Relaxed point defects in AgGaO2 (R-3m)

Each is one defect in a periodic cell, named by the atoms that it adds and removes. Nearby atoms may have rearranged, and its site needn't be the most stable one. Unless it was free, the lattice is the bulk crystal's, which may come from another functional.

One O vacancy (Ag18Ga18O35, charge +2), loosely relaxed in r2SCAN:
71
Lattice="-2.9838 -6.8909 6.2087 -7.4596 -0.8614 -6.2087 0 -8.6136 -6.2087" pbc="T T T"
Ag -7.453 -9.474 -12.376
Ga -5.819 -10.427 -9.169
Ga -7.455 -7.588 -9.181
O -7.455 -11.113 -8.391
O -6.044 -8.665 -8.401
O -3.014 -8.622 -8.326
O -7.455 -5.952 -8.258
Ag -8.97 -13.797 -6.215
Ag -7.461 -11.191 -6.231
Ag -4.448 -11.222 -6.168
Ag -8.935 -8.624 -6.244
Ag -5.98 -8.623 -6.239
Ag -2.963 -8.625 -6.224
Ag -7.458 -5.998 -6.176
Ag -4.483 -6.035 -6.236
Ag -5.97 -3.4 -6.207
O -8.996 -13.808 -4.11
O -5.979 -13.786 -4.133
O -7.463 -11.2 -4.122
O -4.477 -11.201 -4.091
O -1.486 -11.148 -4.099
O -8.94 -8.608 -4.137
O -5.964 -8.605 -4.128
O -2.938 -8.647 -4.117
O -1.442 -6.058 -4.117
O -7.456 -6.015 -4.108
O -4.463 -6.034 -4.14
O -5.964 -3.396 -4.107
O -2.981 -3.445 -4.117
Ga -2.973 -6.905 -3.156
Ga -7.46 -14.644 -3.149
Ga -5.981 -12.067 -3.103
Ga -3.012 -12.095 -3.099
Ga -8.938 -12.013 -3.104
Ga -7.461 -9.462 -3.117
Ga -4.522 -9.486 -3.109
Ga -8.955 -6.886 -3.12
Ga -5.963 -6.889 -3.113
Ga -7.454 -4.307 -3.13
Ga -4.441 -4.343 -3.117
Ga -1.492 -4.267 -3.101
Ga -2.945 -1.72 -3.114
Ga -1.637 -9.566 -2.963
O -1.405 -7.806 -2.198
O -7.489 -12.944 -2.12
O -4.498 -12.946 -2.094
O -8.945 -10.308 -2.091
O -5.992 -10.343 -2.1
O -4.444 -7.76 -2.131
O -7.454 -7.737 -2.102
O -2.941 -5.206 -2.127
O -8.945 -5.14 -2.107
O -5.954 -5.145 -2.122
O -4.394 -2.635 -2.05
O -1.478 -2.562 -2.092
O -3.059 -10.379 -2.044
Ag -4.456 -12.959 -0.004
Ag -5.972 -10.344 -0.009
Ag -3.01 -10.345 0.042
Ag -7.487 -7.76 -0.006
Ag -4.473 -7.753 -0.029
Ag -5.967 -5.168 -0.022
Ag -2.969 -5.178 -0.024
Ag -1.477 -2.544 0.007
O -2.981 -10.331 2.114
O -7.511 -7.779 2.098
O -4.488 -7.753 2.068
O -2.983 -5.149 2.072
Ga -2.973 -8.588 3.094
Ga -4.478 -6.035 3.078
O -2.986 -6.875 4.064

One O vacancy (Ag18Ga18O35, charge +1, atomic moments summing to 0.6 μB), relaxed in r2SCAN:
71
Lattice="-2.9838 -6.8909 6.2087 -7.4596 -0.8614 -6.2087 0 -8.6136 -6.2087" pbc="T T T"
Ag -7.456 -9.474 -12.208
Ga -5.862 -10.401 -9.252
Ga -7.453 -7.637 -9.255
O -7.454 -11.127 -8.394
O -6.029 -8.656 -8.4
O -3.012 -8.62 -8.321
O -7.454 -5.989 -8.283
Ag -8.966 -13.8 -6.22
Ag -7.461 -11.192 -6.243
Ag -4.457 -11.21 -6.187
Ag -8.939 -8.621 -6.241
Ag -5.974 -8.622 -6.247
Ag -2.962 -8.616 -6.221
Ag -7.46 -6.012 -6.19
Ag -4.478 -6.032 -6.228
Ag -5.972 -3.411 -6.218
O -8.97 -13.784 -4.117
O -5.969 -13.785 -4.125
O -7.456 -11.198 -4.129
O -4.475 -11.198 -4.102
O -1.496 -11.18 -4.109
O -8.95 -8.608 -4.127
O -5.961 -8.609 -4.13
O -2.965 -8.63 -4.115
O -7.463 -6.027 -4.109
O -4.468 -6.034 -4.128
O -1.467 -6.035 -4.114
O -5.959 -3.43 -4.115
O -2.982 -3.446 -4.115
Ga -7.456 -14.64 -3.142
Ga -5.974 -12.064 -3.11
Ga -3.002 -12.085 -3.102
Ga -8.941 -12.024 -3.113
Ga -7.46 -9.465 -3.125
Ga -4.505 -9.481 -3.109
Ga -8.964 -6.898 -3.092
Ga -5.968 -6.892 -3.113
Ga -2.978 -6.897 -3.138
Ga -7.456 -4.314 -3.132
Ga -4.451 -4.332 -3.111
Ga -1.491 -4.278 -3.104
Ga -2.957 -1.721 -3.112
Ga -1.591 -9.539 -3.041
O -1.419 -7.795 -2.188
O -7.477 -12.934 -2.116
O -4.491 -12.93 -2.099
O -3.022 -10.358 -2.069
O -8.941 -10.322 -2.104
O -5.982 -10.34 -2.105
O -4.455 -7.756 -2.116
O -7.45 -7.748 -2.108
O -5.96 -5.155 -2.114
O -2.957 -5.193 -2.11
O -8.944 -5.147 -2.108
O -4.432 -2.613 -2.074
O -1.487 -2.574 -2.097
Ag -4.458 -12.95 -0.006
Ag -5.972 -10.342 -0.008
Ag -2.998 -10.341 0.025
Ag -7.485 -7.759 -0.013
Ag -4.474 -7.751 -0.011
Ag -5.968 -5.17 -0.013
Ag -2.975 -5.174 -0.006
Ag -1.478 -2.55 -0.001
O -2.984 -10.326 2.108
O -7.478 -7.767 2.091
O -4.48 -7.749 2.089
O -2.985 -5.164 2.093
Ga -2.977 -8.587 3.116
Ga -4.473 -6.038 3.113
O -2.989 -6.883 4.125

One Ag vacancy (Ag17Ga18O36, charge -1), relaxed in r2SCAN:
71
Lattice="-2.9838 -6.8909 6.2087 -7.4596 -0.8614 -6.2087 0 -8.6136 -6.2087" pbc="T T T"
O -7.459 -9.472 -10.312
Ga -5.997 -10.321 -9.361
Ga -7.453 -7.783 -9.355
O -7.454 -11.219 -8.303
O -5.946 -8.606 -8.303
O -2.979 -8.622 -8.305
O -7.456 -6.044 -8.32
Ag -8.969 -13.821 -6.213
Ag -7.455 -11.213 -6.212
Ag -4.468 -11.191 -6.226
Ag -8.946 -8.615 -6.212
Ag -5.952 -8.612 -6.213
Ag -2.935 -8.611 -6.213
Ag -7.459 -6.028 -6.211
Ag -4.468 -6.03 -6.209
Ag -5.985 -3.42 -6.213
O -8.936 -13.776 -4.119
O -5.946 -13.791 -4.096
O -7.448 -11.205 -4.114
O -4.471 -11.193 -4.121
O -1.484 -11.2 -4.119
O -8.929 -8.63 -4.123
O -5.96 -8.616 -4.114
O -2.984 -8.603 -4.121
O -7.468 -6.041 -4.101
O -4.481 -6.031 -4.11
O -1.496 -6.024 -4.119
O -5.971 -3.459 -4.121
O -2.986 -3.451 -4.117
Ga -7.45 -14.645 -3.102
Ga -8.951 -12.062 -3.107
Ga -5.954 -12.066 -3.109
Ga -2.974 -12.055 -3.115
Ga -7.453 -9.482 -3.111
Ga -4.461 -9.473 -3.113
Ga -1.458 -9.456 -3.144
Ga -8.976 -6.913 -3.072
Ga -5.974 -6.896 -3.103
Ga -2.982 -6.888 -3.106
Ga -7.462 -4.314 -3.102
Ga -4.48 -4.304 -3.109
Ga -1.486 -4.308 -3.11
Ga -2.987 -1.724 -3.114
O -7.449 -12.918 -2.1
O -4.463 -12.91 -2.096
O -8.938 -10.346 -2.098
O -5.954 -10.339 -2.107
O -2.966 -10.328 -2.115
O -7.451 -7.767 -2.095
O -4.475 -7.754 -2.102
O -1.506 -7.74 -2.094
O -8.951 -5.169 -2.098
O -5.964 -5.176 -2.096
O -2.987 -5.165 -2.102
O -4.489 -2.58 -2.12
O -1.5 -2.594 -2.099
Ag -4.45 -12.95 -0.004
Ag -5.967 -10.341 -0.007
Ag -2.975 -10.342 -0.006
Ag -7.502 -7.759 -0.003
Ag -4.482 -7.758 -0.003
Ag -5.968 -5.181 0.01
Ag -2.98 -5.157 -0.004
Ag -1.467 -2.55 -0.005
O -2.979 -10.325 2.103
O -4.49 -7.764 2.087
O -7.456 -7.747 2.089
O -2.98 -5.15 2.086
Ga -2.983 -8.587 3.136
Ga -4.437 -6.048 3.145
O -2.975 -6.899 4.094

One Ga vacancy (Ag18Ga17O36, charge -3), relaxed in r2SCAN:
71
Lattice="-2.9838 -6.8909 6.2087 -7.4596 -0.8614 -6.2087 0 -8.6136 -6.2087" pbc="T T T"
O -7.455 -9.475 -10.323
Ga -5.965 -10.334 -9.315
Ga -7.459 -7.747 -9.32
O -7.451 -11.189 -8.315
O -5.973 -8.629 -8.304
O -2.999 -8.621 -8.293
O -7.478 -6.059 -8.328
Ag -8.948 -13.782 -6.216
Ag -7.46 -11.211 -6.212
Ag -4.477 -11.2 -6.209
Ag -5.959 -8.611 -6.204
Ag -2.991 -8.61 -6.194
Ag -7.455 -6.033 -6.229
Ag -4.479 -6.028 -6.19
Ag -5.976 -3.45 -6.217
O -7.463 -11.411 -4.191
O -9.132 -8.504 -4.196
O -5.782 -8.505 -4.185
O -8.97 -13.815 -4.108
O -5.956 -13.812 -4.099
O -4.457 -11.205 -4.129
O -1.476 -11.189 -4.129
O -2.951 -8.609 -4.1
O -7.451 -5.998 -4.135
O -4.458 -5.999 -4.092
O -1.506 -6.034 -4.121
O -5.96 -3.426 -4.118
O -3 -3.443 -4.113
Ga -7.461 -14.627 -3.106
Ga -2.992 -12.056 -3.103
Ga -8.913 -11.989 -3.109
Ga -6.013 -11.989 -3.103
Ga -4.562 -9.476 -3.1
Ga -1.495 -9.477 -3.112
Ga -8.908 -6.958 -3.11
Ga -6.007 -6.961 -3.101
Ga -2.996 -6.9 -3.1
Ga -7.456 -4.318 -3.106
Ga -4.476 -4.31 -3.103
Ga -1.482 -4.3 -3.112
Ga -2.978 -1.72 -3.103
O -7.467 -12.949 -2.075
O -4.472 -12.947 -2.108
O -2.949 -10.33 -2.119
O -1.474 -7.754 -2.101
O -4.45 -7.739 -2.071
O -2.971 -5.165 -2.092
O -8.96 -5.134 -2.112
O -5.948 -5.133 -2.104
O -4.477 -2.581 -2.099
O -1.525 -2.59 -2.113
O -9.138 -10.445 -2.027
O -5.785 -10.444 -2.017
O -7.458 -7.537 -2.021
Ag -4.482 -12.915 -0.017
Ag -5.961 -10.343 -0.001
Ag -2.984 -10.338 -0.024
Ag -4.475 -7.752 0.021
Ag -7.457 -7.738 -0.001
Ag -1.496 -7.748 -0.004
Ag -5.969 -5.169 0.004
Ag -2.977 -5.173 0.013
Ag -1.485 -2.588 -0.019
O -3.01 -10.351 2.067
O -7.465 -7.757 2.102
O -4.509 -7.756 2.115
O -2.987 -5.14 2.105
Ga -2.895 -8.614 3.092
Ga -4.467 -6.031 3.102
O -3.002 -6.886 4.125
Ag -2.982 -6.889 6.205

One Ga vacancy (Ag18Ga17O36, charge -2, atomic moments summing to 1 μB), relaxed in r2SCAN:
71
Lattice="-2.9838 -6.8909 6.2087 -7.4596 -0.8614 -6.2087 0 -8.6136 -6.2087" pbc="T T T"
O -7.456 -9.475 -10.32
Ga -5.965 -10.335 -9.315
Ga -7.457 -7.748 -9.317
O -7.451 -11.189 -8.309
O -5.97 -8.628 -8.297
O -2.998 -8.621 -8.294
O -7.477 -6.056 -8.322
Ag -8.949 -13.786 -6.213
Ag -7.478 -11.206 -6.209
Ag -4.486 -11.197 -6.211
Ag -5.966 -8.606 -6.2
Ag -2.994 -8.615 -6.194
Ag -7.45 -6.027 -6.228
Ag -4.485 -6.034 -6.192
Ag -5.968 -3.454 -6.221
O -7.461 -11.406 -4.192
O -9.116 -8.516 -4.192
O -5.784 -8.508 -4.188
O -8.969 -13.813 -4.105
O -5.956 -13.809 -4.101
O -4.456 -11.203 -4.128
O -1.476 -11.189 -4.128
O -2.952 -8.61 -4.098
O -7.451 -6.006 -4.139
O -4.459 -6.003 -4.098
O -1.503 -6.033 -4.12
O -5.963 -3.429 -4.126
O -2.998 -3.443 -4.122
Ga -7.458 -14.627 -3.108
Ga -2.989 -12.058 -3.103
Ga -8.912 -11.993 -3.112
Ga -6.008 -11.992 -3.108
Ga -4.555 -9.477 -3.103
Ga -1.493 -9.477 -3.11
Ga -8.913 -6.955 -3.104
Ga -6.008 -6.957 -3.099
Ga -2.994 -6.9 -3.102
Ga -7.458 -4.318 -3.104
Ga -4.477 -4.31 -3.105
Ga -1.483 -4.3 -3.111
Ga -2.979 -1.719 -3.104
O -7.467 -12.941 -2.072
O -4.474 -12.941 -2.104
O -2.954 -10.33 -2.11
O -1.476 -7.754 -2.091
O -4.455 -7.743 -2.07
O -2.973 -5.166 -2.092
O -8.961 -5.137 -2.11
O -5.949 -5.136 -2.107
O -4.477 -2.583 -2.101
O -1.524 -2.589 -2.115
O -9.135 -10.441 -2.025
O -5.802 -10.432 -2.02
O -7.46 -7.542 -2.02
Ag -4.488 -12.929 -0.015
Ag -5.943 -10.357 -0.006
Ag -2.991 -10.342 -0.02
Ag -10.432 -7.754 -0.002
Ag -7.441 -7.744 -0.004
Ag -4.467 -7.747 0.016
Ag -1.516 -7.733 0.002
Ag -5.968 -5.165 0.002
Ag -2.97 -5.158 0.012
Ag -1.48 -2.584 -0.019
O -3.005 -10.347 2.066
O -7.464 -7.757 2.097
O -4.505 -7.755 2.106
O -2.985 -5.145 2.101
Ga -2.905 -8.611 3.096
Ga -4.469 -6.029 3.102
O -3.003 -6.887 4.124

One interstitial O atom (Ag18Ga18O37, charge -2), loosely relaxed in r2SCAN:
73
Lattice="-2.9838 -6.8909 6.2087 -7.4596 -0.8614 -6.2087 0 -8.6136 -6.2087" pbc="T T T"
O -7.467 -9.486 -10.268
Ga -7.464 -7.759 -9.293
Ga -5.955 -10.347 -9.215
O -7.494 -11.209 -8.286
O -6.009 -8.594 -8.254
O -7.442 -6.058 -8.285
O -2.996 -8.451 -8.218
Ag -9.005 -13.681 -6.185
Ag -7.47 -11.218 -6.212
Ag -4.471 -11.214 -6.199
Ag -8.86 -8.616 -6.185
Ag -5.969 -8.634 -6.197
Ag -2.998 -8.637 -6.193
Ag -4.528 -6.109 -6.201
Ag -7.441 -6.001 -6.205
Ag -5.911 -3.429 -6.185
Ag -0.072 -8.631 -6.143
O -8.964 -13.777 -4.086
O -5.962 -13.777 -4.095
O -7.487 -11.21 -4.143
O -4.432 -11.212 -4.126
O -1.495 -11.191 -4.085
O -8.975 -8.632 -4.095
O -5.965 -8.619 -4.145
O -2.958 -8.642 -4.12
O -7.465 -5.997 -4.128
O -4.486 -6.004 -4.105
O -1.491 -6.04 -4.072
O -5.97 -3.435 -4.088
O -2.98 -3.586 -4.008
Ga -5.967 -12.064 -3.145
Ga -2.977 -12.053 -3.072
Ga -8.962 -12.05 -3.108
Ga -7.453 -9.473 -3.11
Ga -4.477 -9.48 -3.109
Ga -1.499 -9.477 -3.075
Ga -8.951 -6.891 -3.106
Ga -5.964 -6.899 -3.109
Ga -2.988 -6.893 -3.113
Ga -7.452 -4.304 -3.105
Ga -7.45 -14.638 -3.014
Ga -4.483 -4.298 -3.004
Ga -1.494 -4.291 -2.985
O -5.963 -10.372 -2.211
O -4.455 -7.758 -2.195
O -7.469 -7.737 -2.193
O -7.481 -12.887 -2.095
O -4.459 -12.886 -2.067
O -8.901 -10.34 -2.08
O -2.992 -10.331 -2.073
O -1.498 -7.764 -2.074
O -8.936 -5.151 -2.077
O -5.991 -5.206 -2.083
O -2.984 -5.22 -2.025
O -4.606 -2.66 -2.019
O -1.347 -2.662 -1.99
Ag -5.963 -10.763 -0.073
Ag -7.806 -7.516 -0.066
Ag -4.111 -7.52 -0.059
Ag -4.447 -13.008 0.037
Ag -3.033 -10.291 0.033
Ag -5.965 -5.201 0.018
Ag -1.469 -2.575 0.043
Ag -2.921 -5.083 0.064
O -5.961 -8.622 0.238
O -3.003 -10.334 2.129
Ga -5.966 -8.617 2.086
O -7.578 -7.677 2.183
O -4.361 -7.679 2.21
O -2.98 -5.156 2.156
Ga -2.992 -8.624 3.218
Ga -4.489 -6.034 3.224
O -2.94 -6.864 4.192

One interstitial O atom (Ag18Ga18O37, charge -1, atomic moments summing to 0.9 μB), loosely relaxed in r2SCAN:
73
Lattice="-2.9838 -6.8909 6.2087 -7.4596 -0.8614 -6.2087 0 -8.6136 -6.2087" pbc="T T T"
O -7.471 -9.475 -10.288
Ga -5.967 -10.329 -9.266
Ga -7.463 -7.756 -9.281
O -7.461 -11.201 -8.293
O -2.988 -8.609 -8.343
O -7.459 -6.027 -8.276
O -6.003 -8.594 -8.244
Ag -4.446 -11.196 -6.264
Ag -2.995 -8.657 -6.253
Ag -8.987 -13.698 -6.187
Ag -7.458 -11.197 -6.197
Ag -8.909 -8.611 -6.185
Ag -5.985 -8.63 -6.17
Ag -0.045 -8.618 -6.164
Ag -4.519 -6.102 -6.193
Ag -7.459 -6.012 -6.186
Ag -5.951 -3.439 -6.184
O -8.973 -13.758 -4.077
O -5.966 -13.762 -4.097
O -7.471 -11.194 -4.106
O -4.458 -11.2 -4.142
O -1.48 -11.189 -4.125
O -8.936 -8.614 -4.079
O -5.974 -8.621 -4.094
O -2.973 -8.626 -4.144
O -1.477 -6.055 -4.085
O -7.451 -6.016 -4.1
O -4.493 -6.04 -4.102
O -2.969 -3.643 -4.084
O -5.969 -3.444 -4.093
Ga -5.96 -12.055 -3.128
Ga -8.96 -12.048 -3.097
Ga -2.973 -12.049 -3.111
Ga -7.456 -9.472 -3.072
Ga -4.47 -9.477 -3.112
Ga -1.494 -9.475 -3.107
Ga -8.943 -6.881 -3.089
Ga -5.962 -6.898 -3.078
Ga -2.983 -6.901 -3.112
Ga -7.453 -4.3 -3.107
Ga -4.472 -4.319 -3.059
Ga -7.466 -14.625 -3.048
Ga -1.486 -4.313 -3.047
O -4.451 -2.574 -2.161
O -7.464 -12.905 -2.081
O -4.466 -12.907 -2.084
O -5.953 -10.37 -2.128
O -8.946 -10.336 -2.074
O -2.981 -10.336 -2.105
O -4.446 -7.758 -2.147
O -1.495 -7.769 -2.085
O -7.467 -7.73 -2.111
O -5.966 -5.17 -2.078
O -2.978 -5.207 -2.05
O -8.941 -5.137 -2.087
O -1.506 -2.574 -2.143
Ag -4.447 -13.004 0.02
Ag -5.936 -10.698 -0.011
Ag -2.993 -10.31 0.009
Ag -4.24 -7.608 -0.027
Ag -7.722 -7.548 -0.001
Ag -5.958 -5.166 0.02
Ag -2.946 -5.138 0.038
Ag -1.501 -2.573 -0.041
O -6.053 -8.714 0.52
O -2.981 -10.333 2.112
O -4.341 -7.656 2.139
O -7.608 -7.638 2.14
O -2.963 -5.147 2.134
Ga -5.971 -8.622 2.65
Ga -2.986 -8.601 3.151
Ga -4.471 -6.023 3.157
O -2.95 -6.863 4.176

One interstitial Ag atom (Ag19Ga18O36, charge +1), loosely relaxed in r2SCAN:
73
Lattice="-2.9838 -6.8909 6.2087 -7.4596 -0.8614 -6.2087 0 -8.6136 -6.2087" pbc="T T T"
O -7.441 -9.484 -10.296
Ga -7.456 -7.758 -9.289
Ga -5.976 -10.323 -9.245
O -7.459 -11.195 -8.267
O -5.961 -8.603 -8.269
O -2.971 -8.605 -8.271
O -7.467 -6.046 -8.272
Ag -6.593 -3.94 -6.28
Ag -9.039 -13.616 -6.172
Ag -7.427 -11.154 -6.172
Ag -4.483 -11.096 -6.184
Ag -5.943 -8.624 -6.174
Ag -2.986 -8.582 -6.178
Ag -7.585 -6.323 -6.172
Ag -4.485 -6.012 -6.175
Ag -7.357 -0.944 -6.182
O -8.949 -13.773 -4.081
O -5.95 -13.766 -4.076
O -7.447 -11.198 -4.082
O -4.461 -11.199 -4.087
O -1.498 -11.197 -4.083
O -8.949 -8.624 -4.091
O -5.961 -8.623 -4.084
O -2.981 -8.612 -4.085
O -7.464 -6.029 -4.082
O -4.476 -6.03 -4.082
O -1.488 -6.047 -4.083
O -5.982 -3.455 -4.071
O -2.974 -3.458 -4.097
Ga -7.45 -14.628 -3.06
Ga -8.946 -12.061 -3.082
Ga -5.958 -12.059 -3.072
Ga -2.981 -12.061 -3.073
Ga -7.453 -9.482 -3.061
Ga -4.468 -9.477 -3.08
Ga -1.487 -9.477 -3.086
Ga -8.948 -6.902 -3.075
Ga -5.966 -6.899 -3.09
Ga -2.981 -6.898 -3.07
Ga -7.464 -4.308 -3.059
Ga -4.474 -4.321 -3.062
Ga -1.49 -4.317 -3.066
Ga -2.968 -1.712 -3.069
O -7.455 -12.916 -2.06
O -4.457 -12.93 -2.058
O -8.957 -10.352 -2.091
O -5.94 -10.352 -2.077
O -2.971 -10.334 -2.066
O -7.452 -7.751 -2.09
O -4.474 -7.755 -2.068
O -1.485 -7.766 -2.072
O -8.949 -5.163 -2.059
O -5.961 -5.164 -2.056
O -2.981 -5.177 -2.065
O -4.467 -2.578 -2.08
O -1.499 -2.59 -2.064
Ag -7.33 -6.975 -0.075
Ag -4.402 -13.098 0.034
Ag -5.506 -10.653 -0.02
Ag -2.849 -10.286 0.027
Ag -4.504 -7.761 0.029
Ag -1.528 -7.819 0.024
Ag -2.972 -5.196 0.034
Ag -5.778 -4.898 0.042
Ag -1.729 -2.554 0.035
Ag -7.648 -9.378 0.489
O -2.991 -10.348 2.119
O -4.472 -7.752 2.126
O -7.447 -7.721 2.132
O -2.974 -5.175 2.132
Ga -2.976 -8.621 3.124
Ga -4.463 -6.031 3.139
O -2.969 -6.908 4.145

One interstitial Ga atom (Ag18Ga19O36, charge +3), loosely relaxed in r2SCAN:
73
Lattice="-2.9838 -6.8909 6.2087 -7.4596 -0.8614 -6.2087 0 -8.6136 -6.2087" pbc="T T T"
O -7.428 -9.493 -10.316
Ga -7.456 -7.753 -9.34
Ga -6.033 -10.3 -9.157
O -7.46 -11.237 -8.304
O -5.925 -8.593 -8.311
O -3.015 -8.592 -8.298
O -7.422 -6.05 -8.302
Ag -6.305 -3.652 -6.35
Ag -8.983 -13.713 -6.198
Ag -7.441 -11.182 -6.205
Ag -4.483 -11.17 -6.19
Ag -5.945 -8.6 -6.21
Ag -2.996 -8.596 -6.201
Ag -7.502 -6.122 -6.208
Ag -4.476 -6.001 -6.184
Ag -7.435 -0.903 -6.208
Ga -4.486 -2.596 -5.116
O -5.888 -3.405 -4.158
O -3.065 -3.401 -4.163
O -8.93 -13.794 -4.113
O -5.981 -13.794 -4.102
O -7.456 -11.197 -4.125
O -4.468 -11.197 -4.109
O -1.479 -11.204 -4.102
O -8.957 -8.603 -4.148
O -5.959 -8.606 -4.131
O -2.978 -8.605 -4.122
O -7.458 -5.998 -4.119
O -4.468 -5.994 -4.086
O -1.493 -6.014 -4.119
Ga -8.938 -12.058 -3.131
Ga -5.961 -12.053 -3.119
Ga -2.998 -12.057 -3.088
Ga -7.458 -9.466 -3.148
Ga -4.462 -9.459 -3.126
Ga -1.5 -9.474 -3.128
Ga -8.975 -6.895 -3.13
Ga -5.961 -6.898 -3.149
Ga -2.971 -6.907 -3.108
Ga -7.523 -4.344 -3.061
Ga -1.428 -4.346 -3.066
Ga -7.454 -14.567 -3.05
Ga -4.47 -4.39 -2.93
Ga -2.911 -1.682 -2.949
O -8.963 -10.332 -2.164
O -7.461 -7.738 -2.16
O -7.455 -12.878 -2.073
O -4.486 -12.923 -2.087
O -5.959 -10.323 -2.146
O -2.976 -10.328 -2.099
O -1.465 -7.759 -2.116
O -4.475 -7.733 -2.098
O -8.978 -5.19 -2.076
O -6.005 -5.154 -2.083
O -2.936 -5.16 -2.087
O -4.47 -2.585 -2.098
O -1.485 -2.63 -2.091
Ag -5.642 -10.523 -0.129
Ag -7.438 -7.387 -0.137
Ag -4.434 -13.012 -0.001
Ag -2.897 -10.309 -0.012
Ag -1.489 -7.762 -0.027
Ag -4.483 -7.744 0.002
Ag -2.979 -5.185 0.019
Ag -5.932 -5.072 0.022
Ag -1.597 -2.605 0.019
O -7.452 -7.852 2.038
O -3.01 -10.346 2.078
O -4.507 -7.76 2.109
O -2.994 -5.162 2.104
Ga -2.981 -8.602 3.051
Ga -4.468 -6.018 3.105
O -2.994 -6.913 4.113

One interstitial Ga atom (Ag18Ga19O36, charge +1), loosely relaxed in r2SCAN:
73
Lattice="-2.9838 -6.8909 6.2087 -7.4596 -0.8614 -6.2087 0 -8.6136 -6.2087" pbc="T T T"
O -7.435 -9.483 -10.305
Ga -7.465 -7.745 -9.34
Ga -6 -10.305 -9.159
O -7.48 -11.204 -8.291
O -5.967 -8.572 -8.297
O -2.984 -8.582 -8.266
O -7.454 -6.035 -8.328
Ag -6.372 -3.694 -6.366
Ag -8.995 -13.684 -6.215
Ag -7.435 -11.176 -6.219
Ag -5.949 -8.582 -6.223
Ag -2.991 -8.588 -6.182
Ag -7.524 -6.145 -6.234
Ag -4.477 -5.97 -6.197
Ag -4.479 -11.166 -6.139
O -7.452 -11.22 -4.163
O -8.969 -8.602 -4.187
O -5.944 -8.606 -4.165
O -7.449 -5.972 -4.15
O -8.941 -13.794 -4.128
O -5.962 -13.794 -4.089
O -4.438 -11.22 -4.096
O -1.48 -11.193 -4.099
O -2.983 -8.612 -4.108
O -4.471 -5.994 -4.08
O -1.511 -6.027 -4.115
O -5.884 -3.397 -4.03
O -3.065 -3.403 -4.026
Ga -8.95 -12.057 -3.152
Ga -7.458 -9.475 -3.167
Ga -8.947 -6.894 -3.15
Ga -5.967 -6.898 -3.158
Ga -7.454 -14.616 -3.077
Ga -5.965 -12.056 -3.117
Ga -2.978 -12.06 -3.081
Ga -4.477 -9.473 -3.125
Ga -1.494 -9.469 -3.123
Ga -2.993 -6.903 -3.097
Ga -7.468 -4.308 -3.091
Ga -1.487 -4.319 -3.089
Ga -4.474 -4.349 -2.927
Ga -2.946 -1.698 -2.938
O -8.961 -10.34 -2.241
O -5.968 -10.333 -2.21
O -7.461 -7.745 -2.239
O -7.465 -12.9 -2.102
O -4.468 -12.925 -2.078
O -2.973 -10.328 -2.098
O -4.488 -7.756 -2.104
O -1.484 -7.753 -2.122
O -8.946 -5.172 -2.096
O -5.997 -5.18 -2.063
O -2.956 -5.19 -2.06
O -1.466 -2.606 -2.068
O -4.477 -2.577 -1.987
Ag -7.436 -7.295 -0.154
Ag -5.549 -10.586 -0.135
Ag -4.416 -13.061 0.009
Ag -2.877 -10.303 -0.017
Ag -10.373 -7.813 -0.003
Ag -4.525 -7.772 0.009
Ag -1.511 -7.761 -0.047
Ag -2.987 -5.2 0.032
Ag -5.902 -5.057 0.035
Ag -1.618 -2.592 0.028
Ga -7.461 -9.485 0.982
O -3.039 -10.358 2.056
O -4.507 -7.76 2.129
O -2.986 -5.163 2.113
O -7.453 -7.832 2.174
Ga -2.977 -8.611 3.047
Ga -4.46 -6.029 3.124
O -2.964 -6.907 4.097

One interstitial Ga atom (Ag18Ga19O36, charge +2, atomic moments summing to 0.9 μB), loosely relaxed in r2SCAN:
73
Lattice="-2.9838 -6.8909 6.2087 -7.4596 -0.8614 -6.2087 0 -8.6136 -6.2087" pbc="T T T"
O -7.431 -9.488 -10.311
Ga -7.459 -7.75 -9.338
Ga -6.011 -10.305 -9.164
O -7.469 -11.217 -8.298
O -5.947 -8.584 -8.304
O -2.999 -8.59 -8.285
O -7.441 -6.04 -8.319
Ag -6.351 -3.676 -6.353
Ag -8.991 -13.69 -6.209
Ag -7.436 -11.175 -6.21
Ag -4.483 -11.168 -6.162
Ag -5.95 -8.593 -6.215
Ag -2.995 -8.593 -6.192
Ag -7.519 -6.141 -6.224
Ag -4.479 -5.99 -6.193
Ag -7.415 -0.911 -6.211
Ga -4.48 -2.595 -5.179
O -8.962 -8.602 -4.163
O -8.936 -13.793 -4.122
O -5.972 -13.795 -4.097
O -7.453 -11.207 -4.141
O -4.454 -11.208 -4.102
O -1.479 -11.198 -4.103
O -5.954 -8.605 -4.143
O -2.981 -8.609 -4.114
O -7.451 -5.984 -4.136
O -4.47 -5.995 -4.085
O -1.502 -6.023 -4.119
O -5.886 -3.401 -4.09
O -3.064 -3.404 -4.09
Ga -7.455 -14.598 -3.07
Ga -8.943 -12.057 -3.14
Ga -5.963 -12.055 -3.117
Ga -2.988 -12.058 -3.087
Ga -7.459 -9.471 -3.15
Ga -4.471 -9.467 -3.123
Ga -1.496 -9.472 -3.124
Ga -8.958 -6.892 -3.138
Ga -5.965 -6.896 -3.149
Ga -2.984 -6.904 -3.102
Ga -7.49 -4.32 -3.08
Ga -1.463 -4.331 -3.086
Ga -4.471 -4.366 -2.936
Ga -2.934 -1.695 -2.949
O -8.963 -10.337 -2.195
O -5.963 -10.329 -2.172
O -7.461 -7.739 -2.192
O -7.46 -12.893 -2.089
O -4.477 -12.924 -2.083
O -2.974 -10.328 -2.099
O -1.476 -7.756 -2.12
O -4.482 -7.746 -2.1
O -8.959 -5.177 -2.088
O -5.999 -5.166 -2.074
O -2.947 -5.176 -2.076
O -1.476 -2.618 -2.082
O -4.474 -2.582 -2.037
Ag -5.586 -10.56 -0.128
Ag -7.436 -7.325 -0.14
Ag -4.422 -13.043 0.002
Ag -2.875 -10.304 -0.016
Ag -4.5 -7.758 0.007
Ag -1.499 -7.763 -0.036
Ag -2.983 -5.193 0.024
Ag -5.913 -5.06 0.027
Ag -1.615 -2.598 0.021
O -3.023 -10.351 2.065
O -7.454 -7.841 2.109
O -4.508 -7.761 2.12
O -2.989 -5.164 2.108
Ga -2.978 -8.608 3.052
Ga -4.465 -6.024 3.115
O -2.978 -6.91 4.104
